Relaxed surfaces of La3Si2Ge4N11 (P4bm)

Miller indices refer to the conventional cell with roughly a = 10.5 Å, c = 5.0 Å. A slab's termination, or an adsorbate's site, needn't be the most stable one. Unless it was free, the lattice is the bulk crystal's, which may come from another functional.

A (111) slab (24 Ge, 18 La, 66 N and 12 Si atoms), relaxed in r2SCAN with the first 44 atoms held:
120
Lattice="11.5581 0 0 2.1894 11.3488 0 0 0 28.0981" pbc="T T F"
La 2.503 2.067 11.882
La 9.377 7.741 11.882
N 6.772 8.52 11.973
N 4.964 10.71 11.973
La 7.607 11.05 12.54
N 9.144 0.017 12.819
N 6.433 3.301 12.819
Ge 10.845 0.766 12.959
Ge 7.49 4.829 12.959
N 1.423 4.105 13.325
Si 1.301 5.845 13.273
N 11.174 6.295 13.325
N 6.209 6.019 13.578
Ge 6.16 7.84 13.568
Ge 4.18 10.238 13.568
N 2.402 10.631 13.578
N 4.3 1.996 13.924
N 9.649 9.519 13.924
N 4.46 8.452 14.021
La 4.166 4.713 14.061
La 12.291 8.872 14.061
Si 5.986 2.341 14.218
Si 10.306 11.108 14.218
N 10.893 1.999 14.298
N 8.711 4.643 14.298
N 6.962 0.977 14.387
N 2.278 6.651 14.387
Ge 12.175 3.263 14.747
Ge 10.195 5.662 14.747
N 7.086 8.398 15.076
N 4.904 11.041 15.076
Si 3.432 7.604 15.162
Ge 3.321 1.387 15.356
Ge 8.865 8.673 15.356
N 6.108 3.488 15.526
N 11.456 11.011 15.526
La 8.85 2.535 15.583
N 1.837 2.41 15.796
N 11.118 4.407 15.77
N 9.588 7.022 15.796
La 0.314 0.259 16.035
La 7.188 5.934 16.035
N 4.582 6.713 16.125
N 2.775 8.902 16.125
N 5.891 0.091 8.236
N 8.358 5.342 8.649
N 11.513 1.518 8.651
Ge 1.498 2.342 8.874
Ge 9.457 6.702 8.874
N 2.638 0.973 9.065
N 8.327 8.08 9.062
Ge 4.401 0.597 9.32
Ge 8.294 9.882 9.319
La 7.423 1.357 9.405
N 3.843 5.996 9.359
N 1.931 8.313 9.359
Si 3.392 7.571 9.56
La 6.352 6.448 9.768
La 2.851 10.689 9.768
N 9.661 0.119 9.864
N 6.632 3.789 9.862
Si 10.451 1.647 10.007
N 1.591 3.744 9.981
Si 8.282 4.275 10.006
N 10.849 6.533 9.986
N 4.604 8.572 10.008
N 9.399 2.988 10.117
N 6.678 10.284 10.056
Ge 2.833 5.013 10.508
Ge 12.334 7.507 10.51
N 5.071 1.515 10.822
N 9.323 10.361 10.823
Si 5.633 9.42 11.034
Ge 5.513 3.255 11.197
Ge 11.115 10.47 11.197
N 11.535 1.518 11.402
La 11.072 4.37 11.433
N 8.36 5.365 11.401
N 1.666 6.145 11.525
N 3.97 4.15 11.639
N 11.707 8.788 11.644
La 5.488 9.282 16.751
N 9.113 9.621 16.921
N 4.263 1.474 16.959
Ge 5.233 3.088 17.128
Ge 10.828 10.288 17.11
Si 10.645 4.09 17.42
N 8.954 4.446 17.416
N 10.87 2.366 17.564
N 3.831 4.189 17.557
Ge 3.978 5.991 17.695
Ge 1.96 8.415 17.709
N 11.725 8.762 17.764
N 2.264 6.642 18.064
N 7.408 7.878 18.072
N 2.165 0.146 18.161
La 1.928 2.738 18.294
La 9.898 7.044 18.289
N 8.771 0.242 18.396
Si 8.208 9.421 18.45
Si 3.881 0.592 18.467
N 6.413 3.168 18.537
N 11.494 5.089 18.51
N 6.999 10.564 18.563
Ge 9.972 1.589 19
Ge 8.059 3.951 18.994
Si 1.447 5.526 19.032
N 5.061 6.234 19.155
Ge 6.753 6.665 19.243
N 2.516 9.27 19.243
Ge 3.055 10.945 19.285
La 6.708 1.002 19.586
N 9.446 9.366 19.626
N 4.117 1.771 19.661
N 8.715 2.52 19.934
N 8.003 5.588 19.867
N 11.155 0.6 20.031
N 2.293 4.532 20.006
La 11.687 9.871 20.036
La 4.527 4.01 20.223

A (110) slab (16 Ge, 12 La, 44 N and 8 Si atoms), relaxed in r2SCAN:
80
Lattice="5.0304 0 0 0 14.7162 0 0 0 30.3562" pbc="T T F"
La 0.231 0.219 8.115
N 3.706 1.742 8.348
N 3.2 5.026 8.585
La 0.111 4.147 8.719
Ge 2.547 9.438 9.227
N 0.825 9.647 9.168
N 3.525 11.022 9.243
N 0.843 12.6 9.152
Ge 2.6 12.558 9.328
N 3.47 14.036 9.65
N 3.275 7.985 9.802
Si 0.189 11.09 9.763
Ge 2.902 1.156 9.861
Ge 2.729 6.171 9.865
N 1.073 1.211 10.101
N 0.913 6.103 10.178
La 0.118 8.24 11.332
N 3.732 1.483 11.477
Si 0.368 2.029 11.492
N 3.639 5.841 11.52
N 0.319 11.149 11.458
N 0.494 3.678 11.564
Si 0.286 5.34 11.571
La 0.208 13.75 11.664
N 0.959 1.209 12.918
Ge 2.778 1.036 13.039
N 0.9 6.134 12.999
Ge 2.731 6.327 13.05
Si 0.242 11.019 13.141
N 3.336 13.985 13.133
N 3.385 8.056 13.196
N 3.602 11.027 13.65
N 0.901 9.617 13.933
N 0.89 12.448 13.941
Ge 2.723 9.467 14.12
Ge 2.719 12.586 14.134
La 0.099 3.677 14.222
N 3.389 1.934 14.496
N 3.378 5.424 14.509
La 5.013 7.37 15.098
La 5.013 0.012 15.258
N 3.378 12.782 15.847
N 3.389 9.292 15.86
La 0.099 11.036 16.134
Ge 2.723 2.109 16.236
Ge 2.719 5.228 16.222
N 0.901 2.259 16.423
N 0.89 5.09 16.415
N 3.602 3.669 16.706
N 3.385 0.698 17.16
Si 0.242 3.661 17.215
N 3.336 6.627 17.223
Ge 2.778 8.394 17.317
Ge 2.731 13.685 17.307
N 0.959 8.567 17.439
N 0.9 13.492 17.357
La 0.208 6.392 18.693
N 0.494 11.036 18.793
Si 0.286 12.698 18.785
N 3.639 13.199 18.837
N 0.319 3.791 18.898
N 3.732 8.841 18.879
Si 0.368 9.387 18.864
La 0.118 0.881 19.024
N 0.913 13.462 20.179
N 1.073 8.57 20.256
Ge 2.902 8.514 20.495
Ge 2.729 13.53 20.492
N 3.275 0.627 20.554
Si 0.189 3.732 20.593
N 3.47 6.678 20.706
Ge 2.6 5.199 21.028
Ge 2.547 2.08 21.129
N 3.525 3.664 21.113
N 0.825 2.289 21.189
N 0.843 5.242 21.205
La 0.111 11.505 21.637
N 3.2 12.384 21.772
N 3.706 9.1 22.008
La 0.231 7.577 22.241

A (111) slab (24 Ge, 18 La, 66 N and 12 Si atoms), relaxed in r2SCAN with the first 40 atoms held:
120
Lattice="11.5581 0 0 2.1894 11.3488 0 0 0 27.8186" pbc="T T F"
N 4.244 1.493 11.973
N 9.144 9.559 11.973
Ge 5.301 3.021 12.112
Ge 10.845 10.307 12.112
Si 10.67 4.038 12.427
N 10.792 2.298 12.479
N 8.985 4.487 12.479
N 4.019 4.211 12.732
Ge 3.971 6.032 12.722
Ge 1.991 8.431 12.722
N 11.77 8.823 12.732
N 2.111 0.189 13.078
N 7.459 7.711 13.078
La 1.976 2.906 13.215
N 2.27 6.645 13.174
La 10.101 7.065 13.215
Si 3.796 0.533 13.371
Si 8.116 9.301 13.371
N 8.704 0.192 13.452
N 6.521 2.835 13.452
N 11.646 4.844 13.54
N 6.962 10.518 13.54
Ge 9.985 1.456 13.901
Ge 8.005 3.854 13.901
N 4.897 6.59 14.229
N 2.714 9.234 14.229
Si 1.243 5.797 14.316
Ge 6.675 6.865 14.51
Ge 3.321 10.928 14.51
La 6.661 0.728 14.737
N 3.918 1.681 14.68
N 9.267 9.203 14.68
N 11.206 0.603 14.95
N 8.928 2.6 14.924
N 7.399 5.214 14.95
La 4.998 4.126 15.189
La 11.872 9.801 15.189
N 2.393 4.905 15.279
N 12.144 7.095 15.279
La 3.228 7.435 15.846
N 6.135 3.434 7.814
N 11.407 11.048 7.814
Ge 10.715 0.543 8.134
Ge 7.247 4.744 8.134
N 6.125 6.175 8.163
N 2.54 10.519 8.163
N 1.61 4.166 8.55
N 11.27 6.466 8.55
Si 1.183 5.747 8.739
Ge 6.17 7.791 8.842
Ge 4.134 10.256 8.842
La 4.107 4.531 8.89
La 12.101 8.849 8.89
N 4.278 2.118 9.049
N 4.512 8.495 8.996
N 9.764 9.473 9.049
N 2.414 6.763 9.121
N 10.916 1.925 9.218
Si 5.981 2.313 9.156
N 8.642 4.679 9.218
Si 10.277 11.109 9.156
N 7.152 1.133 9.39
Ge 12.172 3.189 9.712
Ge 10.122 5.673 9.712
Si 3.444 7.614 10.126
N 7.095 8.411 10.191
N 4.919 11.048 10.191
Ge 3.303 1.444 10.371
Ge 8.918 8.644 10.371
N 6.161 3.509 10.548
N 11.487 11.059 10.548
La 8.773 2.472 10.615
N 11.052 4.353 10.714
N 1.735 2.315 10.85
N 9.476 6.939 10.85
N 4.573 6.712 11.095
N 2.773 8.893 11.095
La 0.234 0.292 11.213
La 7.205 5.848 11.213
La 5.378 9.21 11.886
N 6.909 7.781 16.09
N 4.265 10.984 16.09
Ge 3.109 1.179 16.259
Ge 8.62 8.504 16.259
Si 8.463 2.216 16.599
N 8.613 0.477 16.685
N 6.784 2.692 16.685
N 1.828 2.388 16.837
Ge 1.735 4.196 16.839
Ge 11.323 6.583 16.839
N 9.565 7.017 16.837
N 11.608 4.812 17.236
N 5.33 5.89 17.284
N 2.108 9.792 17.284
La 11.326 1.117 17.455
La 7.927 5.235 17.455
N 4.346 1.025 17.562
Si 5.97 7.538 17.596
N 8.703 9.747 17.562
Si 3.848 10.108 17.596
N 9.432 3.016 17.705
N 4.687 8.64 17.666
Ge 5.84 1.981 18.147
Ge 9.925 11.034 18.147
Ge 4.452 4.811 18.414
N 2.667 4.862 18.356
N 12.153 7.373 18.356
Ge 12.441 9.134 18.414
Si 10.577 3.961 18.484
N 7.169 7.556 18.803
La 6.759 10.351 18.801
N 4.093 11.282 18.803
N 4.973 3.301 19.134
N 11.057 9.932 19.134
N 6.571 0.654 19.164
La 2.514 2.13 19.273
N 11.86 3.13 19.3
N 10.004 5.378 19.3
La 9.442 7.74 19.273
La 12.41 5.474 19.791

A (001) slab (24 Ge, 18 La, 66 N and 12 Si atoms), relaxed in r2SCAN with the first 60 atoms held:
120
Lattice="10.4059 0 0 0 10.4059 0 0 0 30.7313" pbc="T T F"
La 0 0 12.726
La 5.203 5.203 12.726
La 3.296 1.907 12.85
La 8.499 3.296 12.85
La 1.907 7.11 12.85
La 7.11 8.499 12.85
Si 6.386 1.183 13.04
Si 1.183 4.02 13.04
Si 9.223 6.386 13.04
Si 4.02 9.223 13.04
N 5.203 0 13.244
N 0 5.203 13.244
N 7.961 0.75 13.655
N 0.75 2.445 13.655
N 5.953 2.758 13.655
N 2.758 4.452 13.655
N 7.648 5.953 13.655
N 4.452 7.648 13.655
N 9.655 7.961 13.655
N 2.445 9.655 13.655
Ge 8.165 0.763 15.482
Ge 0.763 2.241 15.482
Ge 5.966 2.962 15.482
Ge 2.962 4.44 15.482
Ge 7.444 5.966 15.482
Ge 4.44 7.444 15.482
Ge 9.643 8.165 15.482
Ge 2.241 9.643 15.482
N 1.877 0.902 16.124
N 9.504 1.877 16.124
N 4.301 3.326 16.124
N 7.08 4.301 16.124
N 3.326 6.105 16.124
N 6.105 7.08 16.124
N 0.902 8.529 16.124
N 8.529 9.504 16.124
N 6.708 1.505 16.376
N 1.505 3.698 16.376
N 8.901 6.708 16.376
N 3.698 8.901 16.376
La 0 0 17.756
La 5.203 5.203 17.756
La 3.296 1.907 17.881
La 8.499 3.296 17.881
La 1.907 7.11 17.881
La 7.11 8.499 17.881
Si 6.386 1.183 18.071
Si 1.183 4.02 18.071
Si 9.223 6.386 18.071
Si 4.02 9.223 18.071
N 5.203 0 18.275
N 0 5.203 18.275
N 7.961 0.75 18.685
N 0.75 2.445 18.685
N 5.953 2.758 18.685
N 2.758 4.452 18.685
N 7.648 5.953 18.685
N 4.452 7.648 18.685
N 9.655 7.961 18.685
N 2.445 9.655 18.685
N 10.278 5.121 7.67
N 5.331 10.324 7.67
Si 6.206 1.163 8.283
Si 1.153 4.233 8.303
Si 9.403 6.366 8.283
Si 4.05 9.436 8.303
N 5.993 2.757 8.637
La 8.541 3.385 8.625
N 9.616 7.959 8.637
La 7.068 8.588 8.625
N 7.777 0.659 8.656
N 0.483 2.757 8.726
N 2.654 4.72 8.682
N 7.832 5.862 8.656
N 4.72 7.96 8.726
N 2.549 9.923 8.682
Ge 0.814 2.219 10.423
Ge 5.901 2.983 10.434
Ge 2.992 4.468 10.41
Ge 4.389 7.422 10.423
Ge 9.708 8.186 10.434
Ge 2.211 9.67 10.41
Ge 8.167 0.763 10.454
Ge 7.442 5.966 10.454
N 9.465 1.941 11.022
N 7.183 4.247 10.995
N 6.144 7.144 11.022
N 8.425 9.45 10.995
N 1.804 0.882 11.19
N 4.318 3.387 11.165
N 3.399 6.084 11.19
N 0.885 8.59 11.165
N 6.687 1.508 11.345
N 8.921 6.711 11.345
N 1.54 3.68 11.371
N 3.662 8.883 11.371
Ge 8.091 0.754 20.531
Ge 0.771 2.286 20.537
Ge 6.078 2.954 20.507
Ge 2.988 4.327 20.511
Ge 7.518 5.957 20.531
Ge 4.432 7.489 20.537
Ge 9.531 8.157 20.507
Ge 2.215 9.53 20.511
N 1.906 0.853 21.22
N 9.556 1.735 21.203
N 4.34 3.238 21.216
N 7.03 4.329 21.24
N 3.297 6.056 21.22
N 6.053 6.938 21.203
N 0.863 8.441 21.216
N 8.579 9.532 21.24
N 6.532 1.35 21.314
N 1.398 3.83 21.334
N 9.077 6.553 21.314
N 3.805 9.033 21.334
La 4.389 0.786 21.93
La 0.814 5.989 21.93
La 10.332 0.019 22.471
La 5.277 5.222 22.471

A (101) slab (24 Ge, 18 La, 66 N and 12 Si atoms), relaxed in r2SCAN with the first 52 atoms held:
120
Lattice="10.4059 0 0 0 11.5581 0 0 0 29.9851" pbc="T T F"
Ge 5.966 8.237 12.035
N 7.08 9.721 12.03
Ge 0.763 7.587 12.349
La 1.907 1.457 12.389
N 4.301 8.844 12.454
N 1.505 9.288 12.52
N 9.655 2.573 12.743
Si 9.223 0.888 12.875
N 4.452 2.291 12.879
Ge 8.165 6.257 12.992
N 9.504 7.539 13.085
La 5.203 11.244 13.107
N 1.877 6.661 13.509
N 6.708 7.314 13.474
N 7.648 0.766 13.617
N 0 11.47 13.574
Ge 2.241 4.883 13.656
Si 1.183 10.315 13.905
La 8.499 9.582 14.049
Ge 9.643 3.553 14.299
N 8.529 5.037 14.294
N 2.758 10.973 14.27
Ge 4.44 2.903 14.613
N 0.902 4.159 14.718
La 3.296 8.33 14.654
N 3.698 4.604 14.784
N 5.953 9.447 15.008
Si 6.386 7.762 15.139
N 0.75 9.165 15.144
Ge 7.444 1.573 15.256
N 6.105 2.854 15.349
La 0 6.56 15.372
N 8.901 2.63 15.738
N 3.326 1.977 15.773
N 5.203 6.785 15.838
Ge 2.962 0.198 15.921
N 7.961 7.64 15.881
Si 4.02 5.631 16.169
La 7.11 4.897 16.313
N 2.445 6.288 16.535
N 7.08 0.352 16.559
Ge 5.966 10.426 16.564
La 1.907 3.646 16.918
Ge 0.763 9.777 16.878
N 4.301 11.033 16.983
N 1.505 11.477 17.049
N 9.655 4.763 17.272
Si 9.223 3.077 17.404
N 4.452 4.481 17.408
Ge 8.165 8.446 17.521
La 5.203 1.875 17.636
N 9.504 9.728 17.614
Ge 1.014 5.381 8.016
N 1.882 6.893 8.04
N 10.034 0.325 8.362
N 2.344 4.205 8.357
N 9.688 5.33 8.415
Ge 8.208 4.318 8.658
N 0.032 8.949 8.721
Si 9.576 10.348 8.715
N 6.85 5.443 8.865
N 8.012 9.945 9.227
Ge 2.156 2.751 9.315
La 3.95 6.442 9.264
Si 1.281 7.969 9.284
La 8.535 7.556 9.605
Ge 9.598 1.421 9.682
N 8.444 2.881 9.659
N 2.826 8.466 9.849
Ge 4.379 0.667 10.275
N 0.777 2.217 10.261
N 3.655 2.341 10.259
N 5.999 7.209 10.534
Si 6.481 5.555 10.583
N 0.551 6.973 10.594
N 6.083 0.6 10.662
Ge 7.473 10.874 10.668
N 5.292 4.479 11.138
La 10.394 4.508 11.08
N 8.816 0.555 11.189
N 3.193 11.256 11.15
N 8.015 5.37 11.386
Ge 2.973 9.415 11.359
Si 4.041 3.487 11.63
La 7.123 2.692 11.793
N 2.447 4.046 12.005
N 1.936 8.873 17.953
N 6.697 9.528 18.004
N 0.056 2.145 18.07
N 7.676 2.933 18.215
Ge 2.219 7.11 18.17
Si 1.119 0.887 18.463
La 8.548 0.158 18.682
N 8.422 7.144 18.737
N 2.738 1.554 18.825
Ge 9.582 5.721 18.865
Ge 4.467 5.145 19.118
N 0.833 6.425 19.189
N 3.681 6.784 19.277
La 3.235 10.406 19.257
N 0.614 11.296 19.603
N 5.997 0.069 19.66
Si 6.449 9.889 19.745
Ge 7.583 3.789 19.881
N 6.099 4.976 19.901
La 0.024 9.081 19.993
Ge 3.157 2.398 20.322
N 3.253 4.182 20.329
N 8.909 4.947 20.402
N 5.175 8.964 20.362
N 7.985 9.568 20.398
La 7.152 7.159 20.706
Si 4.019 7.799 20.775
Ge 5.882 1.303 20.943
N 2.391 8.354 20.985
N 6.982 2.655 21.248
La 1.876 6.068 21.22
N 4.256 1.804 21.604
N 4.536 6.512 21.827
La 5.138 4.328 22.058
